Relaxed structures from a DFT study of the reaction C4H9S* + H2O → BuSH + OH* at a full inhibitor layer of butanethiol (bound by BuSH → C4H9S* + ½ H2; 6.1 per nm²) on bare Cu(111)

They can include metastable forms and reference structures, such as a clean host or a free molecule. Learned potentials proposed many of the starting structures, and made any amorphous part.

A slab (C32Cu108H73OS8), relaxed in r2SCAN+rVV10 with the first 54 atoms held:
222
Lattice="13.0813 0 0 -6.5407 11.3288 0 0 0 30" pbc="T T F"
Cu 2.907 0 6
Cu 7.267 0 6
Cu 11.628 0 6
Cu 0.727 1.259 6
Cu 5.087 1.259 6
Cu 9.448 1.259 6
Cu -1.454 2.518 6
Cu 2.907 2.518 6
Cu 7.267 2.518 6
Cu 0.727 3.776 6
Cu 5.087 3.776 6
Cu 9.448 3.776 6
Cu -1.454 5.035 6
Cu 2.907 5.035 6
Cu 7.267 5.035 6
Cu -3.634 6.294 6
Cu 0.727 6.294 6
Cu 5.087 6.294 6
Cu -1.454 7.552 6
Cu 2.907 7.552 6
Cu 7.267 7.552 6
Cu -3.634 8.811 6
Cu 0.727 8.811 6
Cu 5.087 8.811 6
Cu -5.814 10.07 6
Cu -1.454 10.07 6
Cu 2.907 10.07 6
Cu 1.454 0 8.056
Cu 5.814 0 8.056
Cu 10.174 0 8.056
Cu -0.727 1.259 8.056
Cu 3.634 1.259 8.056
Cu 7.994 1.259 8.056
Cu 1.454 2.518 8.056
Cu 5.814 2.518 8.056
Cu 10.174 2.518 8.056
Cu -0.727 3.776 8.056
Cu 3.634 3.776 8.056
Cu 7.994 3.776 8.056
Cu -2.907 5.035 8.056
Cu 1.454 5.035 8.056
Cu 5.814 5.035 8.056
Cu -0.727 6.294 8.056
Cu 3.634 6.294 8.056
Cu 7.994 6.294 8.056
Cu -2.907 7.552 8.056
Cu 1.454 7.552 8.056
Cu 5.814 7.552 8.056
Cu -5.087 8.811 8.056
Cu -0.727 8.811 8.056
Cu 3.634 8.811 8.056
Cu -2.907 10.07 8.056
Cu 1.454 10.07 8.056
Cu 5.814 10.07 8.056
Cu 2.168 1.249 10.107
Cu 6.524 1.249 10.117
Cu 10.9 1.248 10.105
Cu -0.014 2.528 10.09
Cu 4.354 2.517 10.104
Cu 8.707 2.523 10.101
Cu 6.543 3.744 10.106
Cu 10.903 3.746 10.109
Cu 2.18 3.755 10.1
Cu -0.014 5.034 10.131
Cu 4.348 5.029 10.128
Cu 8.71 5.025 10.133
Cu -2.182 6.286 10.093
Cu 2.179 6.291 10.096
Cu 6.541 6.285 10.095
Cu 0.002 7.54 10.095
Cu 4.36 7.539 10.095
Cu 8.721 7.533 10.097
Cu -2.194 8.798 10.129
Cu 2.168 8.8 10.134
Cu 6.524 8.792 10.131
Cu -4.362 10.069 10.098
Cu 0.001 10.079 10.104
Cu 4.359 10.076 10.108
Cu -2.185 11.309 10.105
Cu 2.167 11.3 10.103
Cu 6.53 11.296 10.093
Cu 9.459 1.25 12.066
Cu 0.705 1.251 12.067
Cu 5.11 1.252 12.113
Cu 0.719 3.721 12.139
Cu 5.087 3.724 12.136
Cu -1.451 5.008 12.149
Cu 2.908 5.022 12.15
Cu 7.273 5.005 12.149
Cu -3.627 6.332 12.14
Cu 0.732 6.341 12.146
Cu 5.092 6.348 12.137
Cu -1.448 7.482 12.136
Cu 2.911 7.498 12.139
Cu 7.274 7.486 12.145
Cu 0.73 8.826 12.149
Cu -5.82 10.109 12.141
Cu -1.454 10.107 12.138
Cu -3.664 11.281 12.149
Cu -1.438 2.513 12.206
Cu 2.877 2.55 12.152
Cu 7.29 2.505 12.203
Cu 9.452 3.695 12.157
Cu -3.634 8.81 12.151
Cu 5.088 8.823 12.151
Cu 2.908 10.134 12.16
Cu 0.747 11.326 12.201
Cu 5.101 11.315 12.203
O 3.648 1.246 13.508
S 1.385 5.021 13.912
S 5.712 5.031 13.894
S 10.088 5.015 13.902
S -0.836 8.796 13.895
S 3.544 8.808 13.905
S 7.917 8.802 13.913
S 12.033 1.247 14.089
S 7.129 1.251 14.106
H 3.972 1.236 14.417
H 1.151 0.358 14.588
H 1.151 2.132 14.594
H 9.267 0.359 14.813
H 9.272 2.128 14.816
C 0.601 1.245 14.92
C 8.69 1.245 15.093
H 7.408 4.012 15.247
H -1.133 5.754 15.24
H 7.564 5.78 15.235
H 1.016 8.035 15.23
H 5.409 8.07 15.239
H 0.868 9.803 15.246
H -1.321 3.989 15.28
H 3.099 4.054 15.304
C 6.858 4.952 15.343
H 3.215 5.816 15.26
H -3.339 7.98 15.252
C 0.315 8.865 15.341
H -3.438 9.743 15.306
H 5.209 9.833 15.292
C -1.854 4.941 15.357
C 2.521 4.979 15.375
C -4.025 8.823 15.373
C 4.682 8.876 15.361
C 0.457 1.24 16.431
C 8.381 1.242 16.579
C 6.072 5.029 16.638
C -2.648 5.054 16.644
H 5.478 5.952 16.646
H -1.066 7.867 16.644
C 3.889 8.749 16.647
C -0.469 8.788 16.637
H -0.119 0.362 16.748
H 5.354 4.201 16.678
H 0.981 4.257 16.687
H 9.672 4.266 16.674
C 1.719 5.067 16.658
H -3.194 6.005 16.653
H 1.143 6 16.657
H 3.353 7.792 16.652
H 7.677 7.805 16.657
C -4.825 8.736 16.658
H 3.118 9.527 16.678
H 7.522 9.55 16.69
H -1.185 9.617 16.679
H 2.389 0.36 16.759
H 7.764 0.37 16.824
H -0.117 2.117 16.753
H 2.392 2.111 16.761
H 7.773 2.12 16.828
C 1.826 1.236 17.103
H 10.254 0.359 17.165
H 10.264 2.103 17.171
C 9.649 1.233 17.429
H -0.987 5.734 17.832
H 3.374 5.772 17.842
H 7.711 5.795 17.804
H -3.169 8.023 17.837
H 1.168 8.015 17.801
H 5.555 8.084 17.836
H -1.229 4.002 17.873
H 3.12 4.046 17.935
H 7.543 4.058 17.873
C -1.762 4.961 17.882
C 2.594 5.007 17.907
C 6.97 4.991 17.871
C -3.946 8.792 17.905
C 0.43 8.822 17.869
C 4.772 8.848 17.886
H -3.416 9.751 17.931
H 1.007 9.753 17.871
H 5.293 9.813 17.881
C 1.739 1.235 18.621
C 9.343 1.229 18.92
H 1.199 0.356 18.98
H 1.205 2.118 18.981
H 2.728 1.232 19.085
H 8.751 0.352 19.196
H 8.762 2.112 19.203
C -2.547 5.1 19.179
C 6.188 5.115 19.172
C 1.797 5.194 19.191
H -3.073 6.057 19.221
H 5.631 6.055 19.209
H 1.311 6.173 19.213
H 7.851 7.63 19.215
H 3.473 7.733 19.222
H -0.912 7.762 19.207
C -4.74 8.607 19.191
C -0.351 8.7 19.17
C 3.986 8.698 19.182
H 5.465 4.302 19.274
H 9.785 4.31 19.268
H 1.011 4.441 19.281
H 7.559 9.364 19.284
H -1.071 9.516 19.273
H 3.227 9.478 19.271
H 10.254 1.221 19.522
H 6.85 5.086 20.04
H 0.311 8.727 20.038
H -1.893 5.04 20.052
H 2.436 5.119 20.074
H -4.098 8.679 20.071
H 4.639 8.764 20.056
